Relaxed structures: Fm-3m MgO(100) on I4/mcm SrS2(001)

4 cells of MgO(100) on 1 of SrS2(001), with [01-1] along [010]; the film is strained by +3.1% and +3.1% in the plane and −1.4% along its normal. The learned potential PET-MAD placed the film on the substrate, for up to three pairs of terminations. DFT then relaxed up to 6 Å on each side of the interface, with the rest of the substrate held and the rest of the film rigid, and the same atoms of each slab alone.

The interface (36 Mg, 36 O, 20 S and 10 Sr atoms), relaxed in r2SCAN+rVV10:
102
Lattice="6.1029 0 0 0 6.1029 0 0 0 51.2" pbc="T T F"
S 2.316 0.745 6.671
S 3.786 5.364 6.67
Sr 3.056 3.053 8.294
Sr 0.003 6.098 8.286
S 0.743 2.308 10.141
S 5.358 3.8 10.148
S 3.799 0.743 10.246
S 2.304 5.358 10.246
Sr 0 0 12.115
Sr 3.051 3.051 12.115
S 2.308 0.743 14.024
S 5.359 2.308 14.024
S 0.743 3.795 14.024
S 3.795 5.359 14.024
Sr 0 0 15.932
Sr 3.051 3.051 15.932
S 3.795 0.743 17.841
S 0.743 2.308 17.841
S 5.359 3.795 17.841
S 2.308 5.359 17.841
Sr 0 0 19.75
Sr 3.051 3.051 19.75
S 2.233 0.67 21.614
S 3.866 5.436 21.617
S 5.434 2.23 21.744
S 0.662 3.877 21.742
Sr 3.045 3.054 23.355
Sr 6.101 0.006 23.874
S 3.468 0.95 25.178
S 2.607 5.151 25.187
O 1.469 3.067 27.946
O 4.549 3.057 27.95
O 1.452 0.034 27.988
Mg 3.015 1.532 27.958
Mg 3.004 4.593 27.957
O 4.564 6.091 27.992
Mg 6.057 1.536 28.053
Mg 6.061 4.588 28.054
O 3.01 1.54 30.045
O 3.005 4.585 30.045
Mg 1.489 0.015 30.057
Mg 4.527 0.006 30.057
O 6.058 1.544 30.076
Mg 1.492 3.063 30.053
Mg 4.525 3.062 30.053
O 6.063 4.581 30.076
O 1.485 0.012 32.123
O 4.531 0.01 32.122
Mg 3.009 1.538 32.125
Mg 6.059 1.539 32.127
O 1.487 3.062 32.124
O 4.53 3.063 32.123
Mg 3.007 4.587 32.125
Mg 6.06 4.586 32.127
Mg 1.482 0.011 34.19
Mg 4.534 0.011 34.19
O 3.008 1.537 34.19
O 6.06 1.537 34.19
Mg 1.482 3.062 34.19
Mg 4.534 3.062 34.19
O 3.008 4.588 34.19
O 6.06 4.588 34.19
O 1.482 0.011 36.252
O 4.534 0.011 36.252
Mg 3.008 1.537 36.252
Mg 6.06 1.537 36.252
O 1.482 3.062 36.252
O 4.534 3.062 36.252
Mg 3.008 4.588 36.252
Mg 6.06 4.588 36.252
Mg 1.482 0.011 38.315
Mg 4.534 0.011 38.315
O 3.008 1.537 38.315
O 6.06 1.537 38.315
Mg 1.482 3.062 38.315
Mg 4.534 3.062 38.315
O 3.008 4.588 38.315
O 6.06 4.588 38.315
O 1.481 0.01 40.366
O 4.532 0.01 40.366
Mg 3.005 1.537 40.38
Mg 6.056 1.537 40.38
O 1.481 3.062 40.366
O 4.532 3.062 40.366
Mg 3.005 4.588 40.38
Mg 6.056 4.588 40.38
Mg 1.481 0.012 42.445
Mg 4.533 0.012 42.445
O 3.005 1.536 42.427
O 6.057 1.536 42.427
Mg 1.481 3.063 42.445
Mg 4.533 3.063 42.445
O 3.005 4.587 42.427
O 6.057 4.587 42.427
O 1.481 0.011 44.522
O 4.532 0.011 44.522
Mg 3.006 1.537 44.499
Mg 6.058 1.537 44.499
O 1.481 3.062 44.522
O 4.532 3.062 44.522
Mg 3.006 4.588 44.499
Mg 6.058 4.588 44.499

The strained slab of Fm-3m MgO(100) alone (36 Mg and 36 O atoms), relaxed in r2SCAN+rVV10:
72
Lattice="6.1029 0 0 0 6.1029 0 0 0 30.24" pbc="T T F"
O 1.482 0.014 6.838
O 4.533 0.014 6.838
O 1.482 3.065 6.838
O 4.533 3.065 6.838
Mg 3.007 1.539 6.882
Mg 6.059 1.539 6.882
Mg 3.007 4.591 6.882
Mg 6.059 4.591 6.882
Mg 1.482 0.014 8.923
Mg 4.533 0.014 8.923
O 3.007 1.539 8.931
O 6.059 1.539 8.931
Mg 1.482 3.065 8.923
Mg 4.533 3.065 8.923
O 3.007 4.591 8.931
O 6.059 4.591 8.931
O 1.482 0.014 10.992
O 4.533 0.014 10.992
Mg 3.007 1.539 10.994
Mg 6.059 1.539 10.994
O 1.482 3.065 10.992
O 4.533 3.065 10.992
Mg 3.007 4.591 10.994
Mg 6.059 4.591 10.994
Mg 1.482 0.014 13.058
Mg 4.533 0.014 13.058
O 3.007 1.539 13.058
O 6.059 1.539 13.058
Mg 1.482 3.065 13.058
Mg 4.533 3.065 13.058
O 3.007 4.591 13.058
O 6.059 4.591 13.058
O 1.482 0.014 15.12
O 4.533 0.014 15.12
Mg 3.007 1.539 15.12
Mg 6.059 1.539 15.12
O 1.482 3.065 15.12
O 4.533 3.065 15.12
Mg 3.007 4.591 15.12
Mg 6.059 4.591 15.12
Mg 1.482 0.014 17.183
Mg 4.533 0.014 17.183
O 3.007 1.539 17.183
O 6.059 1.539 17.183
Mg 1.482 3.065 17.183
Mg 4.533 3.065 17.183
O 3.007 4.591 17.183
O 6.059 4.591 17.183
O 1.48 0.013 19.233
O 4.532 0.013 19.233
Mg 3.004 1.539 19.248
Mg 6.055 1.539 19.248
O 1.48 3.064 19.233
O 4.532 3.064 19.233
Mg 3.004 4.591 19.248
Mg 6.055 4.591 19.248
Mg 1.481 0.015 21.313
Mg 4.532 0.015 21.313
O 3.005 1.538 21.295
O 6.056 1.538 21.295
Mg 1.481 3.066 21.313
Mg 4.532 3.066 21.313
O 3.005 4.59 21.295
O 6.056 4.59 21.295
O 1.48 0.013 23.39
O 4.532 0.013 23.39
Mg 3.005 1.539 23.367
Mg 6.057 1.539 23.367
O 1.48 3.065 23.39
O 4.532 3.065 23.39
Mg 3.005 4.591 23.367
Mg 6.057 4.591 23.367
